Relaxed structures: PtY on amorphous HfO2

The learned potential PET-MAD made the oxide and the electrode by melting and quenching. DFT then relaxed the atoms toward forces of 0.1 eV/Å.

A periodic stack of oxide and electrode (Hf42O84Pt25Y25), relaxed in r2SCAN:
176
Lattice="10.5 0 0 0 10.5 0 0 0 26.209" pbc="T T T"
O 7.137 0.865 0.055
Hf 8.558 5.397 0.058
O 10.158 0.156 0.187
O 4.027 3.669 0.182
O 1.726 5.812 0.306
Hf 3.2 1.802 0.389
Hf 6.664 2.775 0.657
O 4.707 8.321 0.734
O 8.621 3.37 0.753
Hf 5.622 10.129 0.775
Hf 5.878 6.412 1.025
O 1.964 8.358 1.27
O 7.279 9.036 1.277
O 10.029 5.349 1.39
O 9.882 8.161 1.388
O 5.042 1.631 1.533
Hf 0.16 3.444 1.577
O 3.831 6.33 1.608
O 2.352 0.443 1.692
O 2.219 2.924 1.875
Hf 0.497 9.953 1.885
O 7.715 6.048 2.013
Hf 0.833 6.745 2.091
O 5.697 4.431 2.163
Hf 3.599 4.448 2.369
O 0.043 1.595 2.515
O 7.219 2.289 2.72
Hf 8.2 8.044 2.742
Hf 3.981 8.178 2.834
O 4.958 10.001 2.752
O 9.149 9.998 2.934
O 5.861 7.356 3.035
O 1.289 4.818 3.093
Hf 2.206 1.439 3.59
Hf 5.386 1.421 3.63
Hf 7.319 4.374 3.553
O 2.186 7.343 3.559
Hf 8.831 1.314 3.737
O 9.846 7.008 3.699
O 3.793 2.918 3.815
O 9.233 3.558 3.824
O 1.204 10.134 3.982
O 4.008 5.518 4.109
O 6.988 0.588 4.545
O 7.712 8.399 4.657
O 3.766 0.675 4.838
O 6.068 3.433 4.817
Hf 0.518 4.19 4.879
O 4.202 8.155 4.947
O 1.121 2.367 4.962
O 7.527 5.83 4.951
Hf 5.925 7.103 5.325
O 9.352 0.597 5.549
Hf 2.703 6.825 5.452
Hf 4.284 4.076 5.631
Hf 9.296 7.059 5.606
O 0.921 7.762 5.819
O 2.197 4.883 5.86
Hf 0.506 9.796 5.863
Hf 7.578 9.931 6.116
O 9.997 5.288 6.262
O 4.702 5.884 6.552
O 9.333 8.819 6.622
O 6.647 8.13 6.815
Hf 3.89 0.692 6.867
O 4.027 2.607 6.919
O 5.782 0.086 6.984
O 1.914 10.425 7.085
Y 0.387 5.139 8.387
Y 6.118 9.129 8.801
Y 4.105 5.988 9.261
Y 1.61 10.234 9.421
Pt 1.536 2.873 9.474
Pt 1.609 7.167 9.946
Pt 6.739 6.733 10.136
Pt 3.833 8.78 10.262
Y 9.506 2.205 10.389
Pt 8.969 5.033 10.435
Y 9.388 7.844 10.673
Pt 7.638 10.409 10.726
Y 4.713 1.069 10.94
Pt 3.687 3.757 11.006
Y 6.376 4.436 11.73
Pt 2.036 1.542 11.816
Y 1.08 4.851 11.846
Pt 10.224 10.306 11.886
Y 5.996 8.539 12.224
Pt 3.688 6.649 12.357
Pt 9.005 3.515 12.84
Y 2.459 9.434 12.787
Pt 8.057 6.352 12.941
Y 7.498 1.141 13.322
Pt 4.78 0.462 13.761
Y 3.823 3.256 13.82
Y 0.39 1.477 14.245
Y 9.229 8.486 14.171
Pt 6.558 3.723 14.586
Y 2.115 6.741 14.73
Y 5.623 6.456 14.772
Pt 1.293 4.094 14.872
Pt 6.803 9.518 15.267
Y 9.128 4.92 15.364
Pt 1.122 9.414 15.406
Pt 4.05 9.095 15.586
Pt 8.572 2.152 15.906
Y 5.763 1.52 16.394
Pt 10.333 7.239 16.513
Pt 7.598 7.138 16.633
Pt 3.345 3.092 16.676
Pt 3.79 6.699 17.001
Y 2.545 0.445 17.217
Pt 0.515 2.526 17.235
Y 8.918 10.026 17.354
Y 1.565 5.152 17.847
Y 5.499 4.663 17.91
Y 5.54 8.66 17.995
Y 8.631 2.892 18.737
Hf 8.618 6.646 19.001
Pt 6.599 1.032 19.133
O 7.54 4.8 19.181
O 0.177 6.398 19.185
O 8.499 8.695 19.156
O 2.565 0.506 19.431
Hf 1.449 2.271 19.74
O 1.778 4.307 20.055
O 4.964 4.663 20.098
O 5.393 9.352 20.222
O 10.108 2.24 20.441
O 7.009 7.052 20.395
Hf 4.17 0.468 20.677
Hf 7.376 9.163 20.794
Hf 0.766 5.98 21.033
O 3.149 2.304 21.115
Hf 6.681 5.14 21.106
O 9.235 5.661 21.205
O 9.295 10.12 21.327
O 2.834 6.16 21.444
Hf 3.547 4.235 21.477
O 7.781 3.442 21.626
Hf 8.634 1.501 21.658
O 3.022 9.639 21.917
O 0.805 7.76 22.068
O 6.995 0.437 22.195
O 5.24 4.489 22.566
Hf 3.053 7.745 22.634
O 7.955 8.331 22.61
O 0.683 4.699 22.68
O 5.027 7.547 22.783
O 4.623 0.865 22.868
Hf 9.117 4.51 22.852
Hf 9.976 9.027 22.898
O 7.397 5.646 23.214
O 9.559 2.517 23.323
O 0.819 0.022 23.433
Hf 2.985 0.132 23.765
O 3.07 3.993 23.792
Hf 6.656 7.441 23.85
Hf 6.305 0.725 24.054
O 8.751 0.211 24.222
O 2.273 6.564 24.18
O 3.063 8.835 24.521
Hf 4.951 4.338 24.559
Hf 1.374 4.823 24.621
Hf 10.467 1.349 24.72
O 6.127 2.652 24.735
O 9.752 5.188 24.709
O 9.689 8.237 24.712
O 6.533 9.325 24.866
O 2.069 1.437 25.001
O 4.829 6.297 25.29
O 4.437 0.479 25.459
O 7.444 7.081 25.805
Hf 8.563 9.364 25.814
O 0.595 3.166 25.853
Hf 3.045 7.322 25.947
O 6.612 4.707 26.046

A periodic stack of oxide and electrode (Hf42O84Pt25Y25), relaxed in r2SCAN:
176
Lattice="10.5 0 0 0 10.5 0 0 0 25.8116" pbc="T T T"
O 4.468 9.058 0.056
O 2.708 4.131 0.223
O 7.153 8.816 0.223
O 9.291 7.333 0.331
O 5.36 3.521 0.355
Hf 1.091 0.138 0.516
O 7.512 5.396 0.535
Hf 0.636 3.771 0.709
O 9.424 10.319 0.685
Hf 4.25 5.317 0.788
O 2.851 6.954 0.775
Hf 0.76 7.008 1.042
O 5.324 0.824 1.302
Hf 3.718 2.387 1.299
Hf 7.712 3.452 1.261
Hf 7.359 7.201 1.337
O 5.412 6.858 1.785
Hf 3.963 8.417 1.974
O 2.349 9.641 2.01
O 1.803 2.797 2.125
O 9.568 2.873 2.099
O 0.348 5.321 2.198
O 0.545 0.663 2.48
O 4.167 4.128 2.482
Hf 9.018 0.525 2.603
O 7.402 1.889 2.681
O 0.521 7.785 2.902
O 7.403 9.805 2.958
O 7.255 4.475 3.126
O 8.082 7.101 3.141
O 3.956 1.624 3.19
Hf 5.818 0.679 3.347
O 3.245 7.324 3.535
O 4.695 9.473 3.491
Hf 0.687 2.72 3.811
Hf 1.252 9.684 3.764
O 9.715 9.63 4.039
Hf 10.096 6.231 4.098
Hf 4.107 3.236 4.396
O 9.385 1.616 4.489
Hf 8.003 3.111 4.536
O 9.841 4.215 4.504
O 2.224 3.995 4.62
Hf 6.753 5.886 4.567
O 5.977 2.341 4.727
O 1.396 1.117 4.842
Hf 7.918 8.788 4.769
O 4.829 5.099 4.885
Hf 2.934 6.015 4.883
O 6.133 7.712 5.105
O 6.294 10.32 5.286
O 1.059 6.582 5.386
O 8.666 6.91 5.375
O 2.521 9.528 5.393
Hf 4.487 8.876 5.484
O 7.393 4.589 5.86
O 3.857 2.003 6.092
O 3.631 7.193 6.326
O 7.821 2.144 6.427
O 8.68 9.495 6.474
Hf 9.448 0.876 6.611
Hf 5.72 1.34 6.686
Hf 2.296 0.753 6.777
O 4.529 10.119 7.101
O 0.578 1.891 7.175
Y 1.79 7.371 7.591
Y 7.647 3.984 8.011
Pt 0.638 4.985 8.639
Y 9.005 8.838 8.559
Pt 1.164 9.75 8.706
Pt 7.928 1.018 8.846
Pt 5.479 2.28 9.179
Y 3.413 4.46 9.236
Y 4.825 9.822 9.336
Y 0.258 2.053 9.44
Pt 5.896 5.932 9.383
Pt 2.956 1.378 9.692
Pt 3.497 7.3 9.969
Pt 8.966 4.872 10.362
Y 0.756 6.421 10.935
Y 7.355 7.274 11.255
Y 7.804 0.253 11.413
Y 6.441 3.983 11.396
Pt 9.788 8.779 11.532
Y 2.203 9.561 11.534
Pt 3.577 3.454 11.745
Pt 1.436 1.754 12.188
Pt 5.28 9.1 12.158
Y 3.901 6.199 12.636
Y 4.824 1.21 12.817
Y 9.839 3.494 12.778
Pt 7.586 1.902 13.594
Pt 1.248 5.572 13.573
Pt 6.485 6.591 13.737
Y 10.179 0.145 13.868
Pt 1.667 8.251 13.948
Y 9.325 6.978 14.065
Pt 7.479 9.229 14.323
Pt 2.696 0.239 14.489
Y 2.523 3.258 14.453
Y 4.641 8.732 15.009
Y 6.808 4.129 15.08
Pt 4.819 1.717 15.566
Pt 4.434 5.901 15.559
Pt 9.442 2.618 15.818
Y 7.435 0.766 16.238
Pt 0.013 8.778 16.171
Pt 9.316 5.345 16.426
Y 1.742 6.485 16.354
Y 1.117 0.92 16.767
Pt 1.094 3.816 17.034
Y 7.989 7.799 17.073
Pt 6.332 5.566 17.531
Y 4.091 3.555 17.589
Y 8.213 3.566 18.566
O 1.468 6.881 18.675
O 1.303 0.037 18.769
O 8.813 8.978 18.828
Hf 0.45 8.656 18.852
O 4.076 1.907 19.218
O 7.403 1.411 19.372
O 3.652 4.87 19.419
Hf 1.702 4.98 19.375
O 1.406 2.839 20.037
Hf 5.41 5.769 20.003
Hf 2.415 1.112 20.147
O 6.429 3.785 20.223
Hf 8.038 10.072 20.297
O 4.831 7.656 20.371
Hf 5.673 1.806 20.508
O 9.309 3.845 20.496
O 5.919 10.285 20.7
O 10.496 8.008 20.788
O 2.414 9.524 20.854
O 9.716 0.076 21.172
Hf 4.369 9.209 21.441
O 1.539 4.947 21.465
O 7.131 5.972 21.458
O 7.694 8.572 21.532
O 3.933 1.111 21.666
Hf 0.409 3.167 21.793
Hf 7.799 3.993 21.864
Hf 8.991 7.182 21.888
O 1.375 1.226 22.03
O 4.567 5.456 22.04
Hf 0.66 9.659 22.226
O 6.561 2.367 22.326
O 9.388 5.275 22.773
O 9.21 2.598 22.865
Hf 2.84 4.957 23.042
Hf 5.922 6.513 23.209
O 4.819 8.275 23.176
O 10.074 8.178 23.275
O 1.615 3.274 23.438
Hf 2.929 1.501 23.531
O 2.545 9.822 23.474
O 4.037 3.288 23.576
O 2.315 6.747 23.591
O 6.982 4.58 23.757
O 7.808 7.18 23.909
O 10.39 0.009 24.087
O 4.96 0.99 24.187
Hf 5.849 2.889 24.19
O 7.77 10.465 24.191
Hf 9.138 1.603 24.561
Hf 3.079 8.218 24.59
Hf 8.96 5.569 24.744
O 4.755 6.023 24.752
Hf 8.989 9.002 24.828
O 0.406 5.521 25.398
O 9.112 3.669 25.502
Hf 6.034 10.429 25.479
O 7.282 1.953 25.573
O 1.196 8.7 25.622
O 2.748 1.194 25.659
O 0.325 1.937 25.666

A periodic stack of oxide and electrode (Hf42O84Pt25Y25), relaxed in r2SCAN:
176
Lattice="10.5 0 0 0 10.5 0 0 0 25.8489" pbc="T T T"
Hf 8.442 9.582 0.065
Hf 5.695 1.949 0.188
Hf 5.433 6.96 0.233
O 2.025 0.628 0.561
O 9.722 7.982 0.563
O 6.829 8.564 0.727
O 4.516 0.291 0.858
O 7.142 0.708 1.031
O 1.425 5.697 1.06
O 6.936 5.772 1.219
O 1.656 8.467 1.251
O 9.422 4.999 1.513
O 4.156 5.528 1.485
O 4.348 8.28 1.506
O 10.362 2.459 1.592
O 9.62 10.28 1.634
O 2.473 3.288 1.68
O 4.998 2.662 1.918
Hf 2.809 7.019 2.21
Hf 3.132 1.233 2.323
Hf 5.939 9.733 2.265
Hf 8.62 1.532 2.415
Hf 0.624 4.194 2.356
Hf 10.38 8.54 2.431
O 7.806 3.285 2.719
Hf 7.867 5.252 3.024
Hf 4.19 4.127 3.08
O 8.987 7.139 3.163
O 1.649 0.3 3.253
O 7.42 0.187 3.445
O 2.284 5.091 3.42
O 4.379 10.432 3.423
O 1.143 7.296 3.519
O 5.896 5.018 3.722
O 6.054 8.427 3.722
O 3.444 2.524 4.107
O 9.632 1.351 4.167
O 10.143 4.137 4.152
O 3.598 7.335 4.158
O 9.953 9.241 4.407
Hf 4.604 9.014 4.97
O 7.842 5.839 5.111
Hf 2.089 6.236 5.077
Hf 1.071 10.486 5.1
Hf 9.21 7.368 5.174
Hf 8.228 0.015 5.262
O 3.926 4.869 5.361
Hf 9.903 2.75 5.649
O 1.302 1.976 5.672
Hf 5.856 5.605 5.705
O 2.684 9.541 5.665
O 7.91 1.997 5.89
Hf 2.955 3.107 5.972
O 6.071 10.403 5.995
O 0.404 6.89 6.106
O 8.129 8.669 6.178
O 1.566 4.574 6.303
O 5.332 7.481 6.339
O 9.955 0.404 6.489
Hf 6.19 1.812 6.923
O 6.14 4.035 6.91
O 4.119 1.949 7.102
Y 6.61 8.649 7.754
Y 0.271 5.479 7.926
Y 9.52 0.661 8.587
Pt 9.319 3.36 8.886
Y 6.696 4.476 9.064
Pt 6.671 0.676 9.248
Y 3.899 1.222 9.249
Pt 8.441 6.964 9.203
Pt 4.038 3.925 10.142
Pt 1.891 5.76 10.139
Pt 1.288 0.345 10.223
Y 0.522 8.206 10.203
Y 1.135 3.039 10.607
Y 4.417 6.949 11.192
Y 7.595 8.8 11.234
Y 7.989 2.077 11.472
Y 9.153 5.479 11.485
Pt 5.378 10.425 11.608
Pt 6.322 4.634 11.928
Pt 9.748 10.309 12.144
Pt 2.9 4.712 12.505
Y 4.579 2.417 12.587
Pt 1.522 7.093 12.564
Y 2.366 9.917 12.702
Pt 10.117 3.302 13.017
Pt 7.209 6.887 13.261
Pt 4.715 8.494 13.58
Pt 2.045 2.175 13.759
Y 9.884 8.095 14.142
Y 4.675 5.606 14.422
Y 6.717 10.336 14.374
Y 7.931 4.181 14.591
Y 10.118 1.093 14.693
Y 1.125 5.088 14.689
Pt 2.427 8.241 15.111
Pt 5.524 2.507 15.276
Pt 7.587 7.992 15.807
Y 3.159 0.569 15.948
Pt 2.691 3.284 16.204
Pt 7.959 1.864 16.373
Pt 9.38 5.86 16.388
Pt 6.49 5.582 16.599
Pt 0.706 9.964 16.564
Y 4.938 8.084 16.788
Pt 3.569 5.636 17.113
Pt 5.751 0.398 17.182
Y 1.153 7.217 17.413
Y 10.487 2.976 17.592
Y 8.511 9.803 17.806
Y 5.086 3.323 17.966
O 10.303 8.479 18.809
O 2.921 9.782 19.075
O 1.076 1.931 19.284
O 5.012 7.898 19.37
Hf 1.012 10.184 19.396
Hf 4.84 10.025 19.509
O 9.594 3.494 19.65
O 1.623 6.579 19.645
O 4.358 1.711 19.696
Hf 3.589 6.236 19.683
O 8.407 6.229 19.746
O 7.178 9.238 19.664
O 6.327 3.809 19.862
O 9.497 0.306 19.98
O 3.418 4.288 20.049
Hf 10.335 7.223 20.431
Hf 2.622 2.572 20.474
Hf 6.76 7.391 20.5
Hf 8.103 4.377 20.597
O 7.73 1.924 21.034
Hf 10.11 2.025 21.061
Hf 5.761 2.319 21.165
O 0.924 8.778 21.192
O 5.882 0.246 21.328
O 1.536 0.764 21.266
O 5.006 6.226 21.331
Hf 8.011 10.222 21.302
O 8.82 8.265 21.411
O 3.715 9.336 21.92
O 1.251 3.255 22.006
O 7.436 5.899 21.976
O 3.881 2.37 22.147
O 10.203 6.102 22.153
O 9.134 3.548 22.284
O 6.58 8.434 22.31
O 9.243 0.821 22.567
Hf 1.902 9.753 22.626
O 6.339 3.564 22.706
Hf 5.725 5.412 23.029
Hf 8.562 7.177 23.202
Hf 5.24 9.744 23.172
Hf 0.291 4.5 23.398
Hf 8.137 2.167 23.729
Hf 2.861 2.043 23.806
O 1.175 0.892 23.854
O 6.425 0.89 23.996
O 3.596 0.189 24.099
O 8.687 8.895 24.082
O 1.77 5.66 24.237
O 1.714 8.66 24.378
O 7.056 6.28 24.462
O 9.68 6.043 24.605
O 9.564 3.443 24.718
O 4.604 5.555 24.697
O 4.833 8.469 24.71
O 1.558 3.267 24.869
O 4.118 2.928 25.094
O 9.09 0.963 25.152
O 7.129 3.26 25.377
Hf 0.921 7.15 25.457
Hf 0.419 1.641 25.652
Hf 2.968 4.729 25.722
Hf 8.267 4.943 25.744
Hf 3.198 9.346 25.801
